Relaxed structures: I4/mmm Ba4As2O(001) on Pnma LaAsTe(001)

5 cells of Ba4As2O(001) on 4 of LaAsTe(001), with [120] along [1-20]; the film is strained by +3.0% and −2.7% in the plane and +0.1% along its normal. The learned potential PET-MAD placed the film on the substrate, for up to three pairs of terminations. DFT then relaxed up to 6 Å on each side of the interface, with the rest of the substrate held and the rest of the film rigid, and the same atoms of each slab alone.

The interface (70 As, 60 Ba, 40 La, 15 O and 40 Te atoms), relaxed in r2SCAN+rVV10:
225
Lattice="8.3667 7.8981 0 -8.3667 7.8981 0 0 0 64" pbc="T T F"
Te -3.135 3.256 7.036
Te 1.048 3.256 7.036
Te -3.135 11.154 7.036
Te 1.048 11.154 7.036
La -5.221 5.448 7.624
La -1.038 5.448 7.624
La 3.146 5.448 7.624
La -1.038 13.346 7.624
As -5.231 8.497 8.258
As -1.048 8.497 8.258
As 3.135 8.497 8.258
As 7.319 8.497 8.258
As -7.319 7.234 9.171
As -3.136 7.234 9.171
As 1.047 7.234 9.171
As 5.231 7.234 9.171
La 1.046 2.127 10.321
La -3.137 10.025 10.321
La 1.046 10.025 10.321
La 5.23 10.025 10.321
Te -1.045 4.531 10.567
Te 3.138 4.531 10.567
Te -1.045 12.429 10.567
Te 3.138 12.429 10.567
La -3.138 6.134 12.384
La 1.046 6.134 12.384
La 5.229 6.134 12.384
Te -5.229 8.627 12.437
Te -1.046 8.627 12.437
Te 3.138 8.627 12.437
Te 7.321 8.627 12.437
La 1.046 14.032 12.384
As -3.138 3.251 13.599
As 1.046 3.251 13.599
As -3.138 11.149 13.599
As 1.046 11.149 13.599
As -1.046 4.647 14.398
As 3.138 4.647 14.398
As -1.046 12.545 14.398
As 3.138 12.545 14.398
La -1.046 1.764 15.613
Te -7.321 7.169 15.56
Te -3.138 7.169 15.56
Te 1.046 7.169 15.56
Te 5.229 7.169 15.56
La -5.229 9.662 15.613
La -1.046 9.662 15.613
La 3.138 9.662 15.613
Te -3.138 3.22 17.617
Te 1.046 3.22 17.617
La -5.229 5.713 17.564
La -1.046 5.713 17.564
La 3.137 5.713 17.564
Te -3.138 11.118 17.617
Te 1.046 11.118 17.617
La -1.046 13.611 17.564
As -5.229 8.596 18.779
As -1.046 8.596 18.779
As 3.138 8.596 18.779
As 7.321 8.596 18.779
As -7.321 7.2 19.578
As -3.137 7.2 19.578
As 1.046 7.2 19.578
As 5.229 7.2 19.578
Te -1.046 4.678 20.74
Te 3.138 4.678 20.74
Te -1.046 12.576 20.74
Te 3.137 12.576 20.74
La 1.046 2.185 20.793
La -3.137 10.083 20.793
La 1.046 10.083 20.793
La 5.229 10.083 20.793
La -3.138 6.134 22.744
La 1.046 6.134 22.744
La 5.229 6.134 22.744
La 1.046 14.032 22.744
Te -5.229 8.627 22.797
Te -1.046 8.627 22.797
Te 3.138 8.627 22.797
Te 7.321 8.627 22.797
As -3.138 3.251 23.959
As 1.046 3.251 23.959
As -3.138 11.149 23.959
As 1.046 11.149 23.959
As -1.046 4.647 24.758
As 3.138 4.647 24.758
As -1.046 12.545 24.758
As 3.138 12.545 24.758
Te -7.321 7.169 25.92
Te -3.138 7.169 25.92
Te 1.046 7.169 25.92
Te 5.229 7.169 25.92
La -1.046 1.764 25.973
La -5.229 9.662 25.973
La -1.046 9.662 25.973
La 3.138 9.662 25.973
Te -3.176 3.253 27.876
La -1.044 5.689 27.922
La 3.119 5.657 27.95
Te -3.115 11.198 27.863
La -1.028 13.639 27.888
La -5.232 5.766 27.956
Te 1.057 11.142 27.958
Te 1.043 3.141 28.067
As -0.964 8.611 29.125
As 3.035 8.557 29.058
As 7.279 8.595 29.169
As -5.151 8.656 29.232
As 5.176 7.181 29.869
As -7.333 7.213 29.988
As 1.043 7.218 29.98
As -3.029 7.275 29.979
La 4.979 10.017 30.894
Te -1.244 4.445 30.959
La -2.899 10.382 30.96
Te 3.119 12.577 31.035
Te -0.914 12.794 31.009
La 1.099 10.092 31.14
La 0.819 2.184 31.415
Te 3.092 4.414 31.431
Ba -5.062 7.689 32.55
Ba -0.647 7.002 33.023
Ba 5.131 6.538 33.206
As 3.145 9.397 33.578
As -1.603 10.226 33.736
Ba 1.052 12.738 33.749
As -0.152 0.175 33.966
Ba -2.159 3.241 34.036
As 0.833 4.484 34.403
As -3.641 6.04 34.637
Ba -4.559 11.378 35.244
O 4.72 5.907 35.812
Ba 0.727 9.793 36.125
O 1.177 12.405 36.384
Ba 2.211 6.577 36.502
Ba 5.61 8.359 36.536
Ba 0.601 2.203 36.614
Ba -6.176 7.005 36.579
Ba -2.79 8.562 36.634
O -2.153 2.866 36.681
Ba 3.74 11.649 36.735
Ba -1.297 12.99 36.711
Ba -1.207 5.357 36.848
O -5.278 9.353 36.769
O -0.234 7.678 36.944
As 1.314 4.501 38.907
As -3.706 6.081 38.907
As 8.007 7.66 38.907
As 2.987 9.24 38.907
As -2.033 10.819 38.907
Ba -2.033 2.921 39.586
Ba 4.66 6.081 39.586
Ba -0.359 7.66 39.586
Ba -5.38 9.24 39.586
Ba 1.314 12.399 39.586
Ba 1.314 4.501 42.17
Ba -3.706 6.081 42.17
Ba 8.007 7.66 42.17
Ba 2.987 9.24 42.17
Ba -2.033 10.819 42.17
As -2.033 2.921 42.849
As 4.66 6.081 42.849
As -0.359 7.66 42.849
As -5.38 9.24 42.849
As 1.314 12.399 42.849
Ba 0.477 2.131 45.193
Ba 3.824 3.711 45.193
O 1.314 4.501 45.193
Ba -1.196 5.291 45.193
O -3.706 6.081 45.193
Ba -6.216 6.87 45.193
Ba 2.151 6.87 45.193
O 8.007 7.66 45.193
Ba -2.87 8.45 45.193
Ba 5.497 8.45 45.193
O 2.987 9.24 45.193
Ba 0.477 10.03 45.193
O -2.033 10.819 45.193
Ba 3.824 11.609 45.193
Ba -1.196 13.189 45.193
As -2.033 2.921 47.536
As 4.66 6.081 47.536
As -0.359 7.66 47.536
As -5.38 9.24 47.536
As 1.314 12.399 47.536
Ba 1.314 4.501 48.215
Ba -3.706 6.081 48.215
Ba 8.007 7.66 48.215
Ba 2.987 9.24 48.215
Ba -2.033 10.819 48.215
Ba -2.033 2.921 50.799
Ba 4.66 6.081 50.799
Ba -0.359 7.66 50.799
Ba -5.38 9.24 50.799
Ba 1.314 12.399 50.799
As 1.314 4.501 51.478
As -3.706 6.081 51.478
As 8.007 7.66 51.478
As 2.987 9.24 51.478
As -2.033 10.819 51.478
Ba 3.826 3.715 53.919
Ba -1.194 5.295 53.919
Ba -6.214 6.874 53.919
Ba 5.499 8.454 53.919
Ba 0.479 10.034 53.919
Ba 0.479 2.135 54.029
Ba 2.152 6.874 54.029
Ba -2.868 8.454 54.029
Ba 3.825 11.613 54.029
Ba -1.195 13.193 54.029
O -2.028 2.927 54.396
O 4.665 6.087 54.396
O -0.355 7.666 54.396
O -5.375 9.246 54.396
O 1.318 12.405 54.396
As 1.32 4.501 56.223
As -3.7 6.081 56.223
As 8.013 7.661 56.223
As 2.993 9.24 56.223
As -2.027 10.82 56.223
Ba -2.029 2.936 56.953
Ba 4.664 6.096 56.953
Ba -0.356 7.675 56.953
Ba -5.376 9.255 56.953
Ba 1.317 12.414 56.953

The strained slab of I4/mmm Ba4As2O(001) alone (30 As, 60 Ba and 15 O atoms), relaxed in r2SCAN+rVV10:
105
Lattice="8.3667 7.8981 0 -8.3667 7.8981 0 0 0 38.4" pbc="T T F"
Ba -2.048 2.912 7.501
Ba 4.68 6.068 7.504
Ba -0.338 7.645 7.497
Ba -5.382 9.231 7.496
Ba 1.313 12.389 7.504
As 1.313 4.484 8.175
As -3.712 6.058 8.176
As 8.002 7.639 8.178
As 2.986 9.223 8.178
As -2.03 10.805 8.178
O -2.035 2.906 10.05
O -0.356 7.643 10.044
O -5.379 9.225 10.043
O 4.664 6.064 10.054
O 1.314 12.384 10.056
Ba 0.473 2.117 10.362
Ba 2.15 6.851 10.37
Ba -2.871 8.431 10.358
Ba 3.818 11.593 10.376
Ba -1.197 13.174 10.38
Ba 3.822 3.694 10.49
Ba -1.202 5.277 10.49
Ba -6.22 6.858 10.491
Ba 5.491 8.437 10.494
Ba 0.469 10.014 10.49
As 1.312 4.482 12.914
As -3.708 6.061 12.914
As 8.005 7.641 12.914
As 2.985 9.22 12.914
As -2.035 10.8 12.914
Ba -2.035 2.902 13.593
Ba 4.659 6.061 13.593
Ba -0.361 7.641 13.593
Ba -5.381 9.22 13.593
Ba 1.312 12.38 13.593
Ba 1.312 4.482 16.177
Ba -3.708 6.061 16.177
Ba 8.005 7.641 16.177
Ba 2.985 9.22 16.177
Ba -2.035 10.8 16.177
As -2.035 2.902 16.856
As 4.659 6.061 16.856
As -0.361 7.641 16.856
As -5.381 9.22 16.856
As 1.312 12.38 16.856
Ba 0.475 2.112 19.2
Ba 3.822 3.692 19.2
O 1.312 4.482 19.2
Ba -1.198 5.271 19.2
O -3.708 6.061 19.2
Ba -6.218 6.851 19.2
Ba 2.149 6.851 19.2
O 8.005 7.641 19.2
Ba -2.871 8.431 19.2
Ba 5.495 8.431 19.2
O 2.985 9.22 19.2
Ba 0.475 10.01 19.2
O -2.035 10.8 19.2
Ba 3.822 11.59 19.2
Ba -1.198 13.17 19.2
As -2.035 2.902 21.543
As 4.659 6.061 21.543
As -0.361 7.641 21.543
As -5.381 9.22 21.543
As 1.312 12.38 21.543
Ba 1.312 4.482 22.222
Ba -3.708 6.061 22.222
Ba 8.005 7.641 22.222
Ba 2.985 9.22 22.222
Ba -2.035 10.8 22.222
Ba -2.035 2.902 24.806
Ba 4.659 6.061 24.806
Ba -0.361 7.641 24.806
Ba -5.381 9.22 24.806
Ba 1.312 12.38 24.806
As 1.312 4.482 25.485
As -3.708 6.061 25.485
As 8.005 7.641 25.485
As 2.985 9.22 25.485
As -2.035 10.8 25.485
Ba 3.824 3.696 27.926
Ba -1.196 5.275 27.926
Ba -6.216 6.855 27.926
Ba 5.497 8.435 27.926
Ba 0.477 10.014 27.926
Ba 0.477 2.116 28.036
Ba 2.15 6.855 28.036
Ba -2.87 8.434 28.036
Ba 3.824 11.594 28.036
Ba -1.197 13.173 28.036
O -2.03 2.908 28.403
O 4.663 6.067 28.403
O -0.357 7.647 28.403
O -5.377 9.226 28.403
O 1.317 12.386 28.403
As 1.318 4.482 30.23
As -3.702 6.062 30.23
As 8.011 7.641 30.23
As 2.991 9.221 30.23
As -2.029 10.801 30.23
Ba -2.031 2.917 30.96
Ba 4.662 6.076 30.96
Ba -0.358 7.656 30.96
Ba -5.378 9.236 30.96
Ba 1.316 12.395 30.96
